Relaxed structures from a DFT study of benzotriazole adsorbed on α-cristobalite SiO2(101) with 4.9 single silanols per nm²

They can include metastable forms and reference structures, such as a clean host or a free molecule. Learned potentials proposed many of the starting structures, and made any amorphous part.

A slab (C6H21N3O64Si32), relaxed in r2SCAN+rVV10 with the first 40 atoms held:
126
Lattice="12.8567 0 0 -2.0524 12.6918 0 0 0 29" pbc="T T F"
H 7.08 2.814 5
H 3.353 5.987 5
H -0.375 9.16 5
H 8.755 12.333 5
H 1.73 0.184 5.474
H 10.859 3.357 5.474
H 7.132 6.53 5.474
H 3.405 9.703 5.474
O 5.86 1.102 6.332
O 2.133 4.275 6.332
O 11.262 7.448 6.332
O 7.535 10.621 6.332
Si 6.589 2.542 6.355
Si 2.862 5.715 6.355
Si -0.866 8.888 6.355
Si 8.264 12.061 6.355
Si 2.254 0.294 6.843
O 9.267 0.518 6.773
Si 11.383 3.467 6.843
O 5.539 3.691 6.773
Si 7.656 6.64 6.843
O 1.812 6.864 6.773
Si 3.929 9.813 6.843
O 10.941 10.037 6.773
O 0 2.816 6.898
O 9.129 5.989 6.898
O 5.402 9.162 6.898
O 1.675 12.335 6.898
Si 5.232 0.017 7.345
O 2.383 1.84 7.29
Si 1.505 3.19 7.345
O 11.512 5.013 7.29
Si 10.634 6.363 7.345
O 7.785 8.186 7.29
Si 6.907 9.536 7.345
O 4.058 11.358 7.29
O 7.806 2.577 7.414
O 4.078 5.75 7.414
O 0.351 8.923 7.414
O 9.48 12.096 7.414
Si 5.37 4.892 7.848
Si 10.779 11.232 7.848
Si 9.108 1.722 7.866
O 10.411 2.674 7.862
O 6.68 5.84 7.866
Si 1.652 8.066 7.852
O 2.953 9.024 7.861
O -0.778 12.193 7.865
O 5.267 0.662 8.821
O 1.492 3.829 8.828
O 10.679 6.998 8.825
O 6.937 10.177 8.823
O 5.096 4.325 9.335
O 10.584 10.604 9.325
O 8.958 1.207 9.399
O 1.479 7.5 9.352
Si 4.57 0.425 10.249
O 9.186 5.34 10.195
O 5.468 8.519 10.236
O 1.702 11.718 10.21
O 0.036 2.223 10.309
Si 0.836 3.638 10.287
Si 9.993 6.746 10.259
Si 6.261 9.932 10.261
O 3.565 1.645 10.568
O -0.157 4.853 10.638
O 8.968 7.964 10.556
O 5.256 11.156 10.578
Si 5.615 4.519 10.853
Si 1.932 7.74 10.89
Si 11.039 10.841 10.858
Si 9.359 1.423 10.961
O 7.084 3.877 10.973
O -0.336 10.273 11.142
O -1.733 12.424 11.145
O 5.755 6.08 11.246
O 3.399 7.127 11.168
O 2.066 9.316 11.234
O 10.834 0.845 11.297
Si 8.58 4.367 11.343
O 5.716 0.419 11.392
Si 12.416 1.125 11.395
O 9.419 2.979 11.403
O 2.024 3.632 11.384
O 11.116 6.758 11.417
Si 4.954 7.476 11.376
O 7.416 9.94 11.395
Si 1.208 10.674 11.355
Si 3.327 2.75 11.728
Si 8.734 9.055 11.729
Si 4.994 12.257 11.738
O 4.606 3.731 11.848
Si -0.379 5.964 11.815
O 0.859 7.007 11.834
O 9.994 10.073 11.826
O 8.297 0.585 11.859
O 8.64 5.245 12.705
O 5.222 8.16 12.835
O 1.439 11.38 12.811
O -0.053 1.64 12.901
H 0.889 1.802 13.081
O 2.954 1.977 13.121
H 6.139 8.121 13.143
O 8.406 8.285 13.124
H 2.346 11.327 13.145
O 4.638 11.484 13.13
H 3.291 1.079 13.224
H 8.653 7.347 13.152
H 4.971 10.584 13.227
O -0.461 5.317 13.279
H 11.681 4.719 13.559
H 8.714 4.759 13.569
H 11.62 1.789 14.19
N 10.436 3.41 14.376
N 10.732 2.125 14.579
N 9.202 3.625 14.721
C 9.65 1.451 15.045
C 8.655 2.441 15.139
H 8.127 12.051 15.307
C 9.413 0.119 15.386
C 7.366 2.126 15.578
H 6.596 2.884 15.644
C 6.085 12.518 15.82
C 7.13 0.81 15.913
H 5.841 11.498 16.091
H 6.145 0.514 16.252

A slab (C6H21N3O64Si32), relaxed in r2SCAN+rVV10 with the first 40 atoms held:
126
Lattice="12.8567 0 0 -2.0524 12.6918 0 0 0 29" pbc="T T F"
H 7.08 2.814 5
H 3.353 5.987 5
H -0.375 9.16 5
H 8.755 12.333 5
H 1.73 0.184 5.474
H 10.859 3.357 5.474
H 7.132 6.53 5.474
H 3.405 9.703 5.474
O 5.86 1.102 6.332
O 2.133 4.275 6.332
O 11.262 7.448 6.332
O 7.535 10.621 6.332
Si 6.589 2.542 6.355
Si 2.862 5.715 6.355
Si -0.866 8.888 6.355
Si 8.264 12.061 6.355
Si 2.254 0.294 6.843
O 9.267 0.518 6.773
Si 11.383 3.467 6.843
O 5.539 3.691 6.773
Si 7.656 6.64 6.843
O 1.812 6.864 6.773
Si 3.929 9.813 6.843
O 10.941 10.037 6.773
O 0 2.816 6.898
O 9.129 5.989 6.898
O 5.402 9.162 6.898
O 1.675 12.335 6.898
Si 5.232 0.017 7.345
O 2.383 1.84 7.29
Si 1.505 3.19 7.345
O 11.512 5.013 7.29
Si 10.634 6.363 7.345
O 7.785 8.186 7.29
Si 6.907 9.536 7.345
O 4.058 11.358 7.29
O 7.806 2.577 7.414
O 4.078 5.75 7.414
O 0.351 8.923 7.414
O 9.48 12.096 7.414
Si 5.377 4.887 7.849
Si 10.772 11.238 7.848
Si 9.107 1.72 7.852
O 10.407 2.678 7.862
O 6.676 5.848 7.865
Si 1.654 8.068 7.865
O 2.957 9.02 7.862
O -0.775 12.185 7.866
O 5.278 0.653 8.824
O 1.535 3.832 8.822
O 10.668 7.009 8.821
O 6.894 10.175 8.828
O 5.18 4.261 9.326
O 10.497 10.671 9.335
O 8.933 1.154 9.352
O 1.502 7.554 9.399
O 0.07 2.17 10.235
O 9.16 5.369 10.209
Si 9.973 6.769 10.249
O 1.737 11.682 10.191
Si 4.593 0.398 10.259
Si 0.861 3.584 10.261
O 5.444 8.565 10.312
Si 6.241 9.981 10.288
O 3.566 1.614 10.557
O -0.146 4.806 10.581
O 8.966 7.987 10.57
O 5.245 11.194 10.64
Si 9.388 1.392 10.889
Si 5.638 4.493 10.86
Si 11.019 10.864 10.852
Si 1.905 7.768 10.96
O -0.368 10.223 10.969
O 7.12 3.925 11.138
O 10.855 0.78 11.164
O 9.522 2.967 11.237
O 5.722 6.075 11.154
O -1.698 12.424 11.247
O 3.38 7.189 11.293
Si 1.127 10.713 11.341
O 5.716 0.41 11.416
Si 12.411 1.128 11.375
O 2.017 3.592 11.393
Si 8.664 4.326 11.354
O 11.12 6.764 11.391
Si 4.961 7.468 11.397
O 1.965 9.323 11.405
O 7.43 9.978 11.384
Si 3.334 2.706 11.729
Si -0.406 5.909 11.739
Si 8.731 9.094 11.73
O 8.316 0.657 11.834
O 4.595 3.722 11.827
O 10.012 10.073 11.848
Si 5.025 12.307 11.816
O 0.845 6.929 11.859
O 1.187 11.594 12.7
O -0.18 1.814 12.834
O 8.892 5.033 12.81
O 5.339 7.987 12.905
H 3.248 0.997 13.15
H 0.738 1.774 13.142
O 3.003 1.936 13.124
H 9.798 4.979 13.146
O -0.76 5.14 13.134
H 6.279 8.152 13.09
O 8.357 8.324 13.124
H -0.431 4.238 13.23
H 8.692 7.425 13.226
O 4.944 11.664 13.281
H 1.27 11.116 13.568
H 4.234 11.059 13.56
H 4.143 8.118 14.197
N 2.987 9.758 14.377
N 3.261 8.468 14.585
N 1.759 9.996 14.728
C 2.169 7.817 15.062
C 1.193 8.824 15.156
H 2.662 5.716 15.333
C 1.91 6.491 15.412
C -0.099 8.536 15.603
H -0.854 9.309 15.669
C 0.631 6.224 15.854
C -0.358 7.226 15.946
H 0.37 5.21 16.13
H 11.511 6.95 16.292

A slab (C6H21N3O64Si32), relaxed in r2SCAN+rVV10 with the first 40 atoms held:
126
Lattice="12.8567 0 0 -2.0524 12.6918 0 0 0 29" pbc="T T F"
H 7.08 2.814 5
H 3.353 5.987 5
H -0.375 9.16 5
H 8.755 12.333 5
H 1.73 0.184 5.474
H 10.859 3.357 5.474
H 7.132 6.53 5.474
H 3.405 9.703 5.474
O 5.86 1.102 6.332
O 2.133 4.275 6.332
O 11.262 7.448 6.332
O 7.535 10.621 6.332
Si 6.589 2.542 6.355
Si 2.862 5.715 6.355
Si -0.866 8.888 6.355
Si 8.264 12.061 6.355
Si 2.254 0.294 6.843
O 9.267 0.518 6.773
Si 11.383 3.467 6.843
O 5.539 3.691 6.773
Si 7.656 6.64 6.843
O 1.812 6.864 6.773
Si 3.929 9.813 6.843
O 10.941 10.037 6.773
O 0 2.816 6.898
O 9.129 5.989 6.898
O 5.402 9.162 6.898
O 1.675 12.335 6.898
Si 5.232 0.017 7.345
O 2.383 1.84 7.29
Si 1.505 3.19 7.345
O 11.512 5.013 7.29
Si 10.634 6.363 7.345
O 7.785 8.186 7.29
Si 6.907 9.536 7.345
O 4.058 11.358 7.29
O 7.806 2.577 7.414
O 4.078 5.75 7.414
O 0.351 8.923 7.414
O 9.48 12.096 7.414
Si 1.647 8.064 7.848
Si 10.777 11.239 7.845
Si 9.108 1.718 7.851
O 10.407 2.677 7.862
Si 5.377 4.894 7.858
O 6.682 5.844 7.864
O 2.952 9.016 7.867
O -0.773 12.19 7.864
O 5.275 0.621 8.841
O 1.551 3.832 8.824
O 10.638 7.006 8.825
O 6.946 10.172 8.826
O 8.94 1.131 9.344
O 1.416 7.48 9.338
O 10.55 10.665 9.335
O 5.177 4.354 9.371
O 0.119 2.144 10.221
O 5.532 8.48 10.228
Si 4.646 0.39 10.305
Si 0.892 3.564 10.265
O 9.218 5.351 10.282
Si 9.994 6.771 10.282
Si 6.298 9.909 10.277
O 1.766 11.692 10.32
O 3.643 1.621 10.613
O -0.137 4.76 10.608
O 8.989 7.975 10.648
O 5.274 11.108 10.622
Si 11.092 10.858 10.845
Si 9.428 1.349 10.873
Si 5.668 4.546 10.906
Si 1.935 7.666 10.857
O 3.408 7.035 11.019
O -0.306 10.188 10.988
O 10.907 0.746 11.118
O 7.136 3.914 11.11
O 9.529 2.919 11.234
O -1.61 12.42 11.234
O 5.777 6.1 11.339
O 2.063 9.223 11.264
O 5.804 0.394 11.431
Si 12.457 1.101 11.356
O 2.045 3.575 11.403
Si 8.68 4.284 11.384
O 11.19 6.786 11.372
Si 4.928 7.48 11.354
O 7.452 9.925 11.41
Si 1.212 10.593 11.37
Si -0.373 5.897 11.733
O 8.389 0.567 11.823
Si 3.379 2.729 11.759
O 0.916 6.874 11.843
Si 8.799 9.112 11.794
O 10.064 10.114 11.84
Si 5.087 12.23 11.783
O 4.627 3.752 11.867
O -0.163 1.781 12.823
O 5.07 8.241 12.779
O 8.833 4.906 12.876
O 1.342 11.232 12.858
H 0.752 1.754 13.137
O 3.046 1.974 13.17
H 9.732 5.075 13.181
O -0.739 5.193 13.159
O 4.898 11.525 13.226
H 3.418 1.09 13.281
H -0.385 4.309 13.31
H 4.252 8.304 13.337
O 8.694 8.473 13.278
H 5.166 10.602 13.286
H 7.946 7.895 13.448
H 1.483 10.575 13.559
H 4.571 5.833 14.297
N 2.806 8.077 14.257
N 1.69 8.709 14.428
C 3.57 5.721 14.694
C 2.668 6.789 14.703
N 0.81 7.866 14.994
H -0.137 8.177 15.146
H 3.762 3.659 15.195
C 3.112 4.524 15.199
C 1.362 6.639 15.194
C 1.802 4.386 15.706
C 0.901 5.433 15.721
H 1.493 3.421 16.091
H -0.107 5.314 16.092

A slab (C6H21N3O64Si32), relaxed in r2SCAN+rVV10 with the first 40 atoms held:
126
Lattice="12.8567 0 0 -2.0524 12.6918 0 0 0 29" pbc="T T F"
H 7.08 2.814 5
H 3.353 5.987 5
H -0.375 9.16 5
H 8.755 12.333 5
H 1.73 0.184 5.474
H 10.859 3.357 5.474
H 7.132 6.53 5.474
H 3.405 9.703 5.474
O 5.86 1.102 6.332
O 2.133 4.275 6.332
O 11.262 7.448 6.332
O 7.535 10.621 6.332
Si 6.589 2.542 6.355
Si 2.862 5.715 6.355
Si -0.866 8.888 6.355
Si 8.264 12.061 6.355
Si 2.254 0.294 6.843
O 9.267 0.518 6.773
Si 11.383 3.467 6.843
O 5.539 3.691 6.773
Si 7.656 6.64 6.843
O 1.812 6.864 6.773
Si 3.929 9.813 6.843
O 10.941 10.037 6.773
O 0 2.816 6.898
O 9.129 5.989 6.898
O 5.402 9.162 6.898
O 1.675 12.335 6.898
Si 5.232 0.017 7.345
O 2.383 1.84 7.29
Si 1.505 3.19 7.345
O 11.512 5.013 7.29
Si 10.634 6.363 7.345
O 7.785 8.186 7.29
Si 6.907 9.536 7.345
O 4.058 11.358 7.29
O 7.806 2.577 7.414
O 4.078 5.75 7.414
O 0.351 8.923 7.414
O 9.48 12.096 7.414
Si 9.101 1.719 7.848
Si 5.379 4.889 7.842
O 10.409 2.669 7.865
O 6.677 5.851 7.864
Si 1.653 8.066 7.859
O 2.954 9.022 7.863
Si 10.778 11.24 7.856
O -0.773 12.19 7.864
O 5.233 0.66 8.825
O 1.553 3.812 8.828
O 10.676 7.002 8.825
O 6.918 10.177 8.826
O 8.856 1.157 9.339
O 5.203 4.256 9.316
O 1.491 7.514 9.373
O 10.568 10.696 9.364
O 9.223 5.312 10.209
Si 4.613 0.432 10.293
O 0.125 2.153 10.29
Si 0.9 3.575 10.279
Si 10.009 6.728 10.262
O 5.456 8.572 10.297
Si 6.274 9.971 10.287
O 1.769 11.707 10.3
O -0.132 4.785 10.566
O 8.991 7.932 10.605
O 5.285 11.19 10.637
O 3.601 1.634 10.671
Si 9.417 1.336 10.845
Si 5.71 4.514 10.828
O 10.881 0.678 10.942
Si 1.953 7.703 10.918
Si 11.066 10.868 10.898
O 7.173 3.888 11.097
O 5.838 6.097 11.103
O -0.312 10.251 11.069
O 9.578 2.9 11.243
O 3.429 7.093 11.182
Si 8.719 4.265 11.343
O 2.045 9.262 11.338
O 5.799 0.466 11.384
Si 12.382 1.101 11.374
O 2.059 3.624 11.405
O 11.155 6.708 11.404
Si 4.992 7.446 11.36
O 7.461 9.946 11.383
Si 1.218 10.646 11.399
O -1.681 12.416 11.356
Si -0.358 5.871 11.749
Si 8.763 9.063 11.743
Si 3.396 2.791 11.788
O 4.651 3.819 11.826
O 0.904 6.885 11.845
O 10.046 10.039 11.846
Si 5.065 12.313 11.793
O 8.406 0.592 11.859
O 8.923 4.954 12.811
O 12.465 1.728 12.865
O 5.28 7.922 12.893
O 1.457 11.265 12.888
H 12.247 2.658 12.987
O -0.653 5.079 13.137
H 6.195 8.171 13.097
H 1.163 12.169 13.058
O 3.234 2.038 13.215
H 9.813 4.883 13.181
O 8.394 8.328 13.154
H 8.728 7.431 13.271
O 4.848 11.646 13.252
H 3.949 11.347 13.427
H 0.1 4.991 13.779
H 3.022 2.63 13.947
H 4.452 6.051 14.064
N 2.713 5.002 14.307
N 3.498 6.085 14.395
N 1.516 5.332 14.687
C 2.798 7.171 14.822
H 4.108 8.902 14.885
C 1.505 6.663 15.017
C 3.113 8.512 15.048
C 0.457 7.49 15.429
C 2.068 9.314 15.459
H -0.544 7.099 15.562
C 0.76 8.817 15.641
H 2.251 10.367 15.634
H -0.02 9.502 15.949
